Relaxed structures from a DFT study of these cases:
- a single Mo adatom on Si(111), with one CH3 on each top Si atom
- a 2-atom Mo cluster on Si(111), with one CH3 on each top Si atom
- a 3-atom Mo cluster on Si(111), with one CH3 on each top Si atom
- a 4-atom Mo cluster on Si(111), with one CH3 on each top Si atom
- a 5-atom Mo cluster on Si(111), with one CH3 on each top Si atom
- a 6-atom Mo cluster on Si(111), with one CH3 on each top Si atom

They can include metastable forms and reference structures, such as a clean host or a free molecule. Learned potentials proposed many of the starting structures, and made any amorphous part.

A slab (C9H36Mo2Si54), relaxed in rev-vdW-DF2 with the first 27 atoms held:
101
Lattice="11.531 0 0 -5.7655 9.9861 0 0 0 29.4" pbc="T T F"
H 1.919 1.111 2
H 5.762 1.111 2
H 9.606 1.111 2
H -0.003 4.44 2
H 3.841 4.44 2
H 7.684 4.44 2
H -1.925 7.769 2
H 1.919 7.769 2
H 5.762 7.769 2
Si 1.919 1.111 3.496
Si 5.762 1.111 3.496
Si 9.606 1.111 3.496
Si -0.003 4.44 3.496
Si 3.841 4.44 3.496
Si 7.684 4.44 3.496
Si -1.925 7.769 3.496
Si 1.919 7.769 3.496
Si 5.762 7.769 3.496
Si 3.841 0.002 4.28
Si 7.684 0.002 4.28
Si 11.528 0.002 4.28
Si 1.919 3.33 4.28
Si 5.762 3.33 4.28
Si 9.606 3.33 4.28
Si -0.003 6.659 4.28
Si 3.841 6.659 4.28
Si 7.684 6.659 4.28
Si 3.84 0 6.636
Si 7.684 0.001 6.637
Si 11.528 0.002 6.637
Si 1.918 3.33 6.636
Si 5.763 3.33 6.636
Si 9.606 3.33 6.637
Si -3.846 6.659 6.636
Si -0.004 6.661 6.635
Si 3.841 6.66 6.636
Si -0.003 2.22 7.429
Si 3.84 2.219 7.424
Si 7.685 2.22 7.429
Si -1.924 5.55 7.428
Si 5.764 5.55 7.427
Si 1.917 5.551 7.423
Si -3.847 8.878 7.43
Si -0.003 8.879 7.431
Si 3.841 8.879 7.43
Si -0.004 2.22 9.787
Si 3.84 2.213 9.78
Si 7.685 2.22 9.786
Si -1.925 5.55 9.784
Si 1.911 5.555 9.779
Si 5.769 5.552 9.783
Si -3.847 8.877 9.787
Si -0.004 8.88 9.79
Si 3.842 8.878 9.787
Si 3.838 4.44 10.544
Si 1.917 1.11 10.582
Si 5.764 1.113 10.585
Si 9.606 1.111 10.584
Si -0.004 4.439 10.581
Si 7.688 4.438 10.58
Si -1.925 7.768 10.584
Si 1.919 7.771 10.583
Si 5.762 7.769 10.585
C 1.918 1.107 12.498
C 5.757 1.124 12.5
C 9.608 1.109 12.5
C 0.002 4.44 12.497
C 3.818 4.434 12.473
C 7.704 4.44 12.494
C -1.928 7.767 12.5
C 1.918 7.771 12.499
C 5.76 7.762 12.499
H 2.792 4.286 12.838
H 2.551 0.299 12.891
H 6.394 0.323 12.901
H 10.229 0.291 12.893
H 0.902 0.962 12.891
H 4.741 0.972 12.892
H 8.59 0.982 12.896
H 2.3 2.059 12.896
H 6.132 2.079 12.896
H 10.006 2.055 12.894
H 0.623 3.623 12.891
H 4.458 3.62 12.851
H 8.332 3.625 12.883
H -1.015 4.31 12.894
H 6.695 4.312 12.914
H 0.398 5.388 12.89
H 4.202 5.395 12.856
H 8.104 5.389 12.881
H 6.368 6.936 12.897
H -1.298 6.956 12.894
H 2.558 6.971 12.897
H -2.945 7.625 12.893
H 0.902 7.62 12.892
H 4.742 7.643 12.896
H -1.541 8.717 12.895
H 2.293 8.726 12.892
H 6.167 8.702 12.899
Mo 4.254 4.516 15.471
Mo 5.985 5.005 16.137

A slab (C9H36Mo2Si54), relaxed in PBEsol with the first 27 atoms held:
101
Lattice="11.531 0 0 -5.7655 9.9861 0 0 0 29.4" pbc="T T F"
H 1.919 1.111 2
H 5.762 1.111 2
H 9.606 1.111 2
H -0.003 4.44 2
H 3.841 4.44 2
H 7.684 4.44 2
H -1.925 7.769 2
H 1.919 7.769 2
H 5.762 7.769 2
Si 1.919 1.111 3.496
Si 5.762 1.111 3.496
Si 9.606 1.111 3.496
Si -0.003 4.44 3.496
Si 3.841 4.44 3.496
Si 7.684 4.44 3.496
Si -1.925 7.769 3.496
Si 1.919 7.769 3.496
Si 5.762 7.769 3.496
Si 3.841 0.002 4.28
Si 7.684 0.002 4.28
Si 11.528 0.002 4.28
Si 1.919 3.33 4.28
Si 5.762 3.33 4.28
Si 9.606 3.33 4.28
Si -0.003 6.659 4.28
Si 3.841 6.659 4.28
Si 7.684 6.659 4.28
Si 3.842 0.001 6.624
Si 7.683 0.001 6.624
Si 11.529 0.002 6.625
Si 1.918 3.33 6.625
Si 5.762 3.33 6.625
Si 9.606 3.329 6.625
Si -0.003 6.66 6.623
Si 3.841 6.659 6.625
Si 7.685 6.658 6.625
Si -0.003 2.221 7.406
Si 3.84 2.22 7.404
Si 7.684 2.219 7.404
Si -1.923 5.549 7.404
Si 5.763 5.549 7.409
Si 1.918 5.551 7.403
Si -3.845 8.878 7.403
Si -0.003 8.878 7.407
Si 3.84 8.879 7.404
Si 3.841 2.212 9.75
Si 7.684 2.215 9.75
Si -1.918 5.553 9.75
Si 1.914 5.552 9.749
Si -3.841 8.881 9.749
Si -0.003 2.22 9.753
Si 5.763 5.549 9.759
Si -0.003 8.878 9.755
Si 3.834 8.882 9.75
Si 1.917 1.111 10.544
Si 5.763 1.11 10.546
Si 9.607 1.113 10.544
Si -0.001 4.438 10.544
Si 3.833 4.434 10.524
Si 7.694 4.436 10.525
Si -1.924 7.768 10.546
Si 1.919 7.769 10.546
Si 5.762 7.778 10.524
C 1.913 1.099 12.449
C 9.599 1.119 12.449
C 0.007 4.441 12.448
C 3.807 4.434 12.433
C 7.705 4.417 12.434
C 5.771 7.795 12.434
C 5.748 1.105 12.45
C -1.914 7.76 12.45
C 1.918 7.784 12.45
H 2.535 0.279 12.839
H 6.389 0.303 12.848
H 4.728 0.944 12.833
H 0.892 0.966 12.838
H 8.577 0.992 12.839
H 9.995 2.07 12.839
H 0.632 3.622 12.839
H 8.385 3.649 12.835
H 4.501 3.679 12.843
H 2.801 4.223 12.829
H 6.688 4.184 12.809
H 0.407 5.389 12.84
H 4.105 5.435 12.807
H 8.018 5.395 12.841
H -1.266 6.956 12.834
H 6.483 7.03 12.808
H 0.902 7.628 12.845
H 4.768 7.576 12.84
H -1.539 8.716 12.847
H 2.287 8.748 12.834
H 6.096 8.768 12.834
H 10.219 0.304 12.852
H 2.307 2.045 12.853
H 6.113 2.061 12.859
H -1.009 4.31 12.85
H 2.562 6.99 12.861
H -2.925 7.6 12.858
Mo 5.735 5.55 14.763
Mo 5.678 5.551 16.678

A slab (C9H36Mo2Si54), relaxed in rev-vdW-DF2 with the first 27 atoms held:
101
Lattice="11.531 0 0 -5.7655 9.9861 0 0 0 29.4" pbc="T T F"
H 1.919 1.111 2
H 5.762 1.111 2
H 9.606 1.111 2
H -0.003 4.44 2
H 3.841 4.44 2
H 7.684 4.44 2
H -1.925 7.769 2
H 1.919 7.769 2
H 5.762 7.769 2
Si 1.919 1.111 3.496
Si 5.762 1.111 3.496
Si 9.606 1.111 3.496
Si -0.003 4.44 3.496
Si 3.841 4.44 3.496
Si 7.684 4.44 3.496
Si -1.925 7.769 3.496
Si 1.919 7.769 3.496
Si 5.762 7.769 3.496
Si 3.841 0.002 4.28
Si 7.684 0.002 4.28
Si 11.528 0.002 4.28
Si 1.919 3.33 4.28
Si 5.762 3.33 4.28
Si 9.606 3.33 4.28
Si -0.003 6.659 4.28
Si 3.841 6.659 4.28
Si 7.684 6.659 4.28
Si 3.841 0.001 6.636
Si 7.684 0.002 6.636
Si 11.528 0.002 6.637
Si 1.918 3.33 6.636
Si 5.762 3.33 6.637
Si 9.607 3.33 6.637
Si -0.003 6.66 6.635
Si 3.841 6.659 6.637
Si 7.684 6.659 6.637
Si -0.003 2.221 7.43
Si 3.84 2.219 7.427
Si 7.684 2.221 7.428
Si -1.924 5.55 7.428
Si 5.762 5.55 7.429
Si 1.918 5.55 7.427
Si -3.846 8.878 7.428
Si -0.003 8.878 7.43
Si 3.84 8.879 7.428
Si -0.003 2.221 9.788
Si 3.84 2.216 9.783
Si 7.685 2.218 9.785
Si 5.762 5.549 9.787
Si -1.922 5.552 9.784
Si 1.915 5.552 9.783
Si -3.844 8.88 9.785
Si -0.002 8.879 9.788
Si 3.837 8.881 9.784
Si 1.918 1.111 10.584
Si 5.763 1.112 10.584
Si 9.606 1.112 10.584
Si -0.003 4.44 10.584
Si 3.835 4.437 10.568
Si 7.688 4.439 10.572
Si -1.924 7.769 10.583
Si 1.919 7.768 10.584
Si 5.762 7.773 10.571
C 1.918 1.104 12.499
C 5.761 1.116 12.499
C 9.602 1.115 12.5
C 0.002 4.442 12.499
C 3.829 4.43 12.485
C 7.692 4.44 12.49
C -1.921 7.767 12.499
C 1.924 7.768 12.5
C 5.761 7.776 12.49
H 2.535 0.282 12.891
H 6.388 0.304 12.896
H 10.217 0.296 12.898
H 0.899 0.978 12.892
H 4.744 0.981 12.894
H 8.582 0.992 12.892
H 2.319 2.046 12.899
H 6.152 2.065 12.893
H 10.003 2.06 12.893
H 0.618 3.621 12.893
H 4.481 3.635 12.875
H 8.332 3.644 12.895
H -1.016 4.319 12.897
H 2.819 4.27 12.888
H 6.673 4.281 12.878
H 0.406 5.386 12.892
H 4.194 5.395 12.872
H 8.059 5.401 12.881
H -1.291 6.956 12.89
H 2.551 6.955 12.894
H 6.41 6.974 12.875
H -2.937 7.628 12.896
H 0.908 7.631 12.897
H 4.747 7.614 12.883
H -1.533 8.716 12.894
H 2.316 8.716 12.894
H 6.132 8.729 12.894
Mo 5.661 5.568 15.443
Mo 5.574 5.579 17.362

A slab (C9H36Mo3Si54, net moment 2 μB), relaxed in r2SCAN+rVV10 with the first 27 atoms held:
102
Lattice="11.531 0 0 -5.7655 9.9861 0 0 0 29.4" pbc="T T F"
H 1.919 1.111 2
H 5.762 1.111 2
H 9.606 1.111 2
H -0.003 4.44 2
H 3.841 4.44 2
H 7.684 4.44 2
H -1.925 7.769 2
H 1.919 7.769 2
H 5.762 7.769 2
Si 1.919 1.111 3.496
Si 5.762 1.111 3.496
Si 9.606 1.111 3.496
Si -0.003 4.44 3.496
Si 3.841 4.44 3.496
Si 7.684 4.44 3.496
Si -1.925 7.769 3.496
Si 1.919 7.769 3.496
Si 5.762 7.769 3.496
Si 3.841 0.002 4.28
Si 7.684 0.002 4.28
Si 11.528 0.002 4.28
Si 1.919 3.33 4.28
Si 5.762 3.33 4.28
Si 9.606 3.33 4.28
Si -0.003 6.659 4.28
Si 3.841 6.659 4.28
Si 7.684 6.659 4.28
Si -0.004 0.004 6.635
Si 3.837 0.003 6.635
Si 7.682 0.006 6.63
Si 1.917 3.332 6.633
Si 5.761 3.331 6.632
Si 9.602 3.331 6.631
Si -0.006 6.66 6.633
Si 3.837 6.661 6.634
Si 7.681 6.662 6.635
Si -0.009 2.226 7.421
Si 3.838 2.225 7.421
Si 7.679 2.224 7.426
Si -1.931 5.55 7.421
Si 1.913 5.552 7.424
Si 5.757 5.551 7.42
Si -3.852 8.881 7.434
Si -0.005 8.882 7.417
Si 3.835 8.883 7.418
Si -0.009 2.229 9.772
Si 3.84 2.227 9.773
Si 7.679 2.226 9.781
Si -1.931 5.548 9.773
Si 5.757 5.544 9.774
Si 1.913 5.554 9.778
Si -3.847 8.89 9.796
Si 0.003 8.892 9.768
Si 3.829 8.893 9.771
Si -1.914 7.771 10.548
Si 5.745 7.77 10.544
Si 1.913 1.133 10.569
Si 5.755 1.119 10.58
Si 9.602 1.123 10.579
Si -0.011 4.447 10.575
Si 3.83 4.444 10.575
Si 7.677 4.445 10.578
Si 1.913 7.774 10.572
C 5.743 1.095 12.484
C 9.594 1.131 12.483
C 1.899 1.173 12.47
C -0.026 4.449 12.482
C 3.817 4.434 12.482
C 7.645 4.432 12.48
C -1.874 7.738 12.461
C 1.909 7.774 12.48
C 5.658 7.758 12.462
H 2.29 2.125 12.837
H 6.633 4.252 12.848
H -1.228 6.93 12.813
H 6.271 6.923 12.842
H -2.901 7.556 12.826
H 4.62 7.639 12.784
H 6.048 8.722 12.846
H 6.368 0.286 12.868
H 10.227 0.342 12.894
H 2.509 0.374 12.904
H 4.734 0.948 12.877
H 0.887 1.05 12.861
H 8.584 0.988 12.871
H 6.126 2.032 12.892
H 9.967 2.082 12.867
H 0.542 3.608 12.881
H 4.397 3.597 12.875
H 8.286 3.646 12.882
H 2.799 4.345 12.863
H -1.046 4.378 12.866
H 0.416 5.367 12.875
H 4.245 5.354 12.885
H 7.977 5.383 12.908
H 2.479 6.93 12.873
H 0.893 7.7 12.872
H -1.514 8.692 12.857
H 2.349 8.693 12.874
Mo 6.506 7.92 14.954
Mo -2.869 7.948 15.165
Mo -3.754 9.803 15.793

A slab (C9H36Mo3Si54, net moment 2 μB), relaxed in r2SCAN+rVV10 with the first 27 atoms held:
102
Lattice="11.531 0 0 -5.7655 9.9861 0 0 0 29.4" pbc="T T F"
H 1.919 1.111 2
H 5.762 1.111 2
H 9.606 1.111 2
H -0.003 4.44 2
H 3.841 4.44 2
H 7.684 4.44 2
H -1.925 7.769 2
H 1.919 7.769 2
H 5.762 7.769 2
Si 1.919 1.111 3.496
Si 5.762 1.111 3.496
Si 9.606 1.111 3.496
Si -0.003 4.44 3.496
Si 3.841 4.44 3.496
Si 7.684 4.44 3.496
Si -1.925 7.769 3.496
Si 1.919 7.769 3.496
Si 5.762 7.769 3.496
Si 3.841 0.002 4.28
Si 7.684 0.002 4.28
Si 11.528 0.002 4.28
Si 1.919 3.33 4.28
Si 5.762 3.33 4.28
Si 9.606 3.33 4.28
Si -0.003 6.659 4.28
Si 3.841 6.659 4.28
Si 7.684 6.659 4.28
Si 3.839 0.004 6.633
Si 7.685 0.002 6.631
Si 11.521 0.003 6.628
Si 1.915 3.331 6.633
Si 5.759 3.331 6.633
Si 9.601 3.333 6.633
Si -0.007 6.659 6.634
Si 3.838 6.66 6.632
Si 7.681 6.66 6.634
Si -0.011 2.222 7.42
Si 3.835 2.224 7.426
Si 7.678 2.221 7.424
Si -1.93 5.553 7.433
Si 1.915 5.552 7.425
Si 5.756 5.552 7.425
Si -3.855 8.884 7.415
Si -0.004 8.881 7.421
Si 3.837 8.879 7.428
Si -0.013 2.216 9.771
Si 3.836 2.227 9.779
Si 7.681 2.224 9.775
Si -1.933 5.548 9.791
Si 1.919 5.556 9.777
Si 5.758 5.554 9.777
Si -3.866 8.891 9.764
Si 0.005 8.89 9.773
Si 3.837 8.882 9.783
Si -1.936 7.791 10.527
Si 1.91 1.121 10.575
Si 5.755 1.12 10.579
Si 9.595 1.115 10.583
Si -0.003 4.435 10.56
Si 3.835 4.446 10.579
Si 7.669 4.439 10.58
Si 1.915 7.772 10.584
Si 5.756 7.771 10.581
C -1.947 7.858 12.441
C 1.885 1.128 12.482
C 5.742 1.107 12.486
C 9.582 1.108 12.487
C 0.015 4.399 12.474
C 3.832 4.441 12.486
C 7.643 4.407 12.48
C 1.937 7.76 12.486
C 5.777 7.771 12.486
H 0.614 3.563 12.84
H -1.229 7.085 12.803
H -2.957 7.649 12.818
H -1.616 8.846 12.776
H 2.451 0.29 12.891
H 6.298 0.253 12.879
H 10.192 0.292 12.88
H 4.721 1.049 12.869
H 8.567 0.977 12.867
H 0.864 1.055 12.86
H 2.324 2.047 12.873
H 6.195 2.014 12.889
H 9.967 2.043 12.897
H 4.407 3.598 12.874
H 8.219 3.565 12.868
H -1.008 4.294 12.86
H 6.621 4.315 12.853
H 2.816 4.363 12.877
H 0.439 5.337 12.851
H 8.074 5.312 12.921
H 4.273 5.357 12.882
H 2.584 6.962 12.857
H 6.395 6.958 12.876
H 0.945 7.595 12.918
H 4.771 7.647 12.89
H 2.315 8.704 12.882
H 6.175 8.71 12.873
Mo -1.679 7.14 14.916
Mo -0.653 5.248 15.261
Mo -2.666 5.198 15.971

A slab (C9H36Mo3Si54, net moment 2 μB), relaxed in r2SCAN+rVV10 with the first 27 atoms held:
102
Lattice="11.531 0 0 -5.7655 9.9861 0 0 0 29.4" pbc="T T F"
H 1.919 1.111 2
H 5.762 1.111 2
H 9.606 1.111 2
H -0.003 4.44 2
H 3.841 4.44 2
H 7.684 4.44 2
H -1.925 7.769 2
H 1.919 7.769 2
H 5.762 7.769 2
Si 1.919 1.111 3.496
Si 5.762 1.111 3.496
Si 9.606 1.111 3.496
Si -0.003 4.44 3.496
Si 3.841 4.44 3.496
Si 7.684 4.44 3.496
Si -1.925 7.769 3.496
Si 1.919 7.769 3.496
Si 5.762 7.769 3.496
Si 3.841 0.002 4.28
Si 7.684 0.002 4.28
Si 11.528 0.002 4.28
Si 1.919 3.33 4.28
Si 5.762 3.33 4.28
Si 9.606 3.33 4.28
Si -0.003 6.659 4.28
Si 3.841 6.659 4.28
Si 7.684 6.659 4.28
Si 3.837 0.003 6.633
Si 7.681 0.003 6.633
Si 11.526 0.004 6.634
Si 1.916 3.329 6.634
Si 5.759 3.333 6.632
Si 9.603 3.331 6.634
Si -0.005 6.661 6.633
Si 3.842 6.659 6.629
Si 7.68 6.661 6.631
Si -0.009 2.224 7.433
Si 3.837 2.223 7.426
Si 7.678 2.224 7.425
Si -1.931 5.553 7.422
Si 1.918 5.553 7.418
Si 5.759 5.552 7.429
Si -3.852 8.88 7.425
Si -0.009 8.881 7.426
Si 3.835 8.878 7.42
Si -0.008 2.216 9.79
Si 3.835 2.225 9.778
Si 7.673 2.227 9.778
Si -1.939 5.56 9.774
Si 1.929 5.559 9.769
Si 5.759 5.555 9.783
Si -3.854 8.882 9.777
Si -0.01 8.884 9.78
Si 3.838 8.872 9.77
Si -0.004 4.456 10.534
Si 1.917 1.111 10.58
Si 5.753 1.117 10.58
Si 9.587 1.104 10.56
Si 3.838 4.442 10.582
Si 7.677 4.444 10.582
Si -1.934 7.778 10.58
Si 1.91 7.776 10.575
Si 5.756 7.775 10.584
C 1.924 1.1 12.481
C 5.75 1.111 12.487
C 9.548 1.071 12.47
C 3.844 4.438 12.487
C 0.023 4.519 12.451
C 7.676 4.458 12.484
C -1.949 7.781 12.486
C 1.901 7.765 12.483
C 5.737 7.783 12.488
H 8.523 0.96 12.831
H 0.676 3.709 12.833
H -1.009 4.378 12.825
H 0.417 5.484 12.782
H 2.507 0.261 12.865
H 6.32 0.265 12.875
H 10.155 0.25 12.86
H 0.915 1.019 12.895
H 4.733 1.038 12.877
H 2.356 2.02 12.883
H 6.195 2.027 12.882
H 9.954 2.02 12.86
H 4.47 3.629 12.868
H 8.327 3.684 12.9
H 2.841 4.296 12.896
H 6.672 4.298 12.88
H 4.237 5.378 12.879
H 8.033 5.416 12.867
H -1.373 6.946 12.889
H 2.474 6.923 12.874
H 6.34 6.968 12.891
H -2.967 7.697 12.87
H 0.883 7.692 12.868
H 4.721 7.665 12.869
H -1.519 8.704 12.877
H 2.341 8.681 12.882
H 6.133 8.72 12.885
Mo -0.264 3.833 14.917
Mo 10.18 1.976 15.313
Mo 0.662 1.879 16.005

A slab (C9H36Mo3Si54, net moment 2 μB), relaxed in r2SCAN+rVV10 with the first 27 atoms held:
102
Lattice="11.531 0 0 -5.7655 9.9861 0 0 0 29.4" pbc="T T F"
H 1.919 1.111 2
H 5.762 1.111 2
H 9.606 1.111 2
H -0.003 4.44 2
H 3.841 4.44 2
H 7.684 4.44 2
H -1.925 7.769 2
H 1.919 7.769 2
H 5.762 7.769 2
Si 1.919 1.111 3.496
Si 5.762 1.111 3.496
Si 9.606 1.111 3.496
Si -0.003 4.44 3.496
Si 3.841 4.44 3.496
Si 7.684 4.44 3.496
Si -1.925 7.769 3.496
Si 1.919 7.769 3.496
Si 5.762 7.769 3.496
Si 3.841 0.002 4.28
Si 7.684 0.002 4.28
Si 11.528 0.002 4.28
Si 1.919 3.33 4.28
Si 5.762 3.33 4.28
Si 9.606 3.33 4.28
Si -0.003 6.659 4.28
Si 3.841 6.659 4.28
Si 7.684 6.659 4.28
Si 3.837 0.004 6.633
Si 7.679 0.004 6.634
Si 11.525 0.002 6.633
Si 1.919 3.335 6.63
Si 5.761 3.333 6.633
Si 9.603 3.333 6.633
Si -0.006 6.661 6.633
Si 3.835 6.657 6.63
Si 7.681 6.661 6.633
Si -0.004 2.225 7.417
Si 3.836 2.225 7.425
Si 7.68 2.225 7.431
Si -1.93 5.553 7.426
Si 1.911 5.552 7.431
Si 5.755 5.554 7.425
Si -3.852 8.881 7.427
Si -0.009 8.881 7.428
Si 3.833 8.877 7.419
Si 0.005 2.234 9.767
Si 3.835 2.232 9.777
Si 7.67 2.233 9.787
Si -1.931 5.557 9.779
Si 1.912 5.553 9.786
Si 5.754 5.555 9.776
Si -3.852 8.884 9.78
Si -0.011 8.883 9.781
Si 3.832 8.865 9.77
Si 9.607 1.11 10.518
Si 1.916 1.118 10.578
Si 5.747 1.116 10.578
Si -0.016 4.447 10.584
Si 3.833 4.448 10.586
Si 7.674 4.456 10.579
Si -1.934 7.775 10.582
Si 1.904 7.774 10.587
Si 5.756 7.774 10.58
C 9.662 1.085 12.434
C 1.926 1.123 12.485
C 5.731 1.119 12.484
C -0.032 4.422 12.489
C 3.829 4.45 12.49
C 7.65 4.493 12.48
C -1.943 7.773 12.488
C 1.887 7.759 12.49
C 5.741 7.782 12.487
H 10.343 0.294 12.769
H 8.64 0.884 12.823
H 10.018 2.066 12.785
H 2.515 0.289 12.872
H 6.327 0.294 12.88
H 0.918 1.036 12.892
H 4.715 1.023 12.871
H 2.361 2.047 12.87
H 6.156 2.048 12.879
H 0.587 3.61 12.874
H 4.439 3.639 12.89
H 8.23 3.675 12.923
H -1.044 4.284 12.878
H 2.816 4.333 12.879
H 6.633 4.404 12.866
H 0.357 5.357 12.897
H 4.227 5.388 12.879
H 8.071 5.431 12.85
H -1.369 6.932 12.881
H 6.299 6.934 12.887
H 2.506 6.95 12.882
H 0.872 7.613 12.864
H -2.961 7.693 12.873
H 4.723 7.725 12.875
H -1.506 8.692 12.882
H 2.256 8.696 12.914
H 6.201 8.693 12.877
Mo 9.178 1.382 14.914
Mo 7.119 1.513 15.714
Mo 8.155 3.342 15.905

A slab (C9H36Mo3Si54, net moment 2 μB), relaxed in r2SCAN+rVV10 with the first 27 atoms held:
102
Lattice="11.531 0 0 -5.7655 9.9861 0 0 0 29.4" pbc="T T F"
H 1.919 1.111 2
H 5.762 1.111 2
H 9.606 1.111 2
H -0.003 4.44 2
H 3.841 4.44 2
H 7.684 4.44 2
H -1.925 7.769 2
H 1.919 7.769 2
H 5.762 7.769 2
Si 1.919 1.111 3.496
Si 5.762 1.111 3.496
Si 9.606 1.111 3.496
Si -0.003 4.44 3.496
Si 3.841 4.44 3.496
Si 7.684 4.44 3.496
Si -1.925 7.769 3.496
Si 1.919 7.769 3.496
Si 5.762 7.769 3.496
Si 3.841 0.002 4.28
Si 7.684 0.002 4.28
Si 11.528 0.002 4.28
Si 1.919 3.33 4.28
Si 5.762 3.33 4.28
Si 9.606 3.33 4.28
Si -0.003 6.659 4.28
Si 3.841 6.659 4.28
Si 7.684 6.659 4.28
Si -0.003 0.005 6.633
Si 3.841 0 6.629
Si 7.68 0.008 6.632
Si 1.917 3.329 6.632
Si 5.759 3.333 6.633
Si 9.604 3.331 6.633
Si -0.008 6.658 6.634
Si 3.835 6.663 6.634
Si 7.68 6.658 6.633
Si -0.008 2.224 7.429
Si 3.837 2.218 7.421
Si 7.678 2.228 7.428
Si -1.933 5.55 7.429
Si 1.913 5.549 7.423
Si 5.753 5.554 7.428
Si -3.847 8.88 7.419
Si -0.006 8.879 7.424
Si 3.834 8.886 7.42
Si -0.006 2.229 9.783
Si 3.838 2.216 9.771
Si 7.68 2.23 9.781
Si 1.912 5.549 9.776
Si -1.933 5.551 9.783
Si 5.755 5.552 9.783
Si -3.84 8.888 9.77
Si -0.01 8.885 9.777
Si 3.838 8.894 9.773
Si 5.763 7.784 10.55
Si 1.912 1.117 10.577
Si 5.76 1.116 10.579
Si 9.6 1.127 10.583
Si -0.013 4.448 10.585
Si 3.829 4.432 10.569
Si 7.67 4.448 10.588
Si -1.928 7.769 10.578
Si 1.916 7.775 10.555
C 1.902 1.089 12.48
C 5.767 1.101 12.483
C 9.571 1.175 12.484
C 3.796 4.336 12.473
C -0.034 4.444 12.491
C 7.608 4.475 12.49
C 1.922 7.732 12.47
C -1.903 7.752 12.481
C 5.766 7.853 12.463
H 9.849 2.169 12.838
H 4.303 3.437 12.829
H 6.59 4.305 12.848
H 2.271 6.736 12.804
H -1.223 6.981 12.847
H 4.884 8.425 12.817
H 2.57 0.316 12.863
H 6.396 0.295 12.865
H 10.268 0.467 12.934
H 0.901 0.882 12.861
H 8.576 0.95 12.871
H 4.761 0.957 12.88
H 2.227 2.045 12.892
H 6.154 2.041 12.882
H 0.533 3.602 12.89
H 8.246 3.707 12.927
H 2.774 4.317 12.855
H -1.056 4.367 12.865
H 0.397 5.36 12.9
H 7.931 5.443 12.878
H 5.8 6.846 12.92
H -2.89 7.538 12.893
H 0.925 7.847 12.897
H 6.622 8.397 12.86
H 2.547 8.529 12.904
H -1.571 8.71 12.883
H 4.324 5.183 12.953
Mo 3.939 7.057 14.27
Mo 4.399 5.445 16.072
Mo 4.168 7.484 16.467

A slab (C9H36Mo3Si54, net moment 4 μB), relaxed in r2SCAN+rVV10 with the first 27 atoms held:
102
Lattice="11.531 0 0 -5.7655 9.9861 0 0 0 29.4" pbc="T T F"
H 1.919 1.111 2
H 5.762 1.111 2
H 9.606 1.111 2
H -0.003 4.44 2
H 3.841 4.44 2
H 7.684 4.44 2
H -1.925 7.769 2
H 1.919 7.769 2
H 5.762 7.769 2
Si 1.919 1.111 3.496
Si 5.762 1.111 3.496
Si 9.606 1.111 3.496
Si -0.003 4.44 3.496
Si 3.841 4.44 3.496
Si 7.684 4.44 3.496
Si -1.925 7.769 3.496
Si 1.919 7.769 3.496
Si 5.762 7.769 3.496
Si 3.841 0.002 4.28
Si 7.684 0.002 4.28
Si 11.528 0.002 4.28
Si 1.919 3.33 4.28
Si 5.762 3.33 4.28
Si 9.606 3.33 4.28
Si -0.003 6.659 4.28
Si 3.841 6.659 4.28
Si 7.684 6.659 4.28
Si 3.837 0.009 6.631
Si 7.683 0.003 6.635
Si 11.526 0.002 6.634
Si 1.914 3.332 6.633
Si 5.758 3.331 6.633
Si 9.602 3.332 6.635
Si -0.008 6.662 6.635
Si 3.838 6.659 6.635
Si 7.681 6.66 6.634
Si -0.009 2.223 7.427
Si 3.833 2.227 7.43
Si 7.677 2.223 7.428
Si 5.758 5.55 7.426
Si -1.931 5.552 7.428
Si 1.911 5.552 7.425
Si -3.848 8.883 7.421
Si -0.011 8.886 7.421
Si 3.837 8.879 7.428
Si -0.006 2.224 9.781
Si 3.832 2.229 9.786
Si 7.675 2.228 9.782
Si 1.912 5.537 9.78
Si -1.931 5.554 9.783
Si 5.759 5.551 9.778
Si -3.845 8.887 9.772
Si -0.017 8.889 9.773
Si 3.844 8.879 9.785
Si 1.903 7.766 10.536
Si 1.91 1.114 10.586
Si 5.751 1.121 10.584
Si 9.596 1.117 10.568
Si -0.016 4.441 10.584
Si 3.837 4.449 10.588
Si 7.678 4.446 10.583
Si -1.933 7.774 10.58
Si 5.772 7.77 10.569
C 1.84 7.834 12.446
C 1.897 1.109 12.491
C 9.587 1.11 12.48
C 5.709 1.162 12.49
C -0.024 4.425 12.49
C 7.672 4.444 12.489
C 3.805 4.479 12.492
C -1.926 7.779 12.486
C 5.82 7.76 12.467
H 1.998 8.896 12.7
H 6.434 6.94 12.844
H 0.865 7.545 12.836
H 2.5 0.289 12.885
H 10.18 0.267 12.866
H 6.289 0.352 12.938
H 0.884 0.991 12.881
H 8.564 1.03 12.865
H 4.685 1.072 12.856
H 2.301 2.043 12.886
H 10.02 2.02 12.897
H 6.115 2.104 12.862
H 0.563 3.59 12.876
H 8.248 3.604 12.883
H 4.413 3.676 12.912
H -1.041 4.327 12.875
H 2.787 4.359 12.867
H 6.655 4.366 12.879
H 0.399 5.345 12.897
H 4.191 5.425 12.877
H 8.109 5.363 12.882
H -1.339 6.945 12.876
H 2.609 7.199 12.908
H 4.821 7.634 12.903
H -2.938 7.688 12.883
H -1.497 8.704 12.874
H 6.225 8.691 12.867
Mo 3.154 8.876 14.635
Mo 4.263 7.986 16.456
Mo 10.468 0.044 16.6
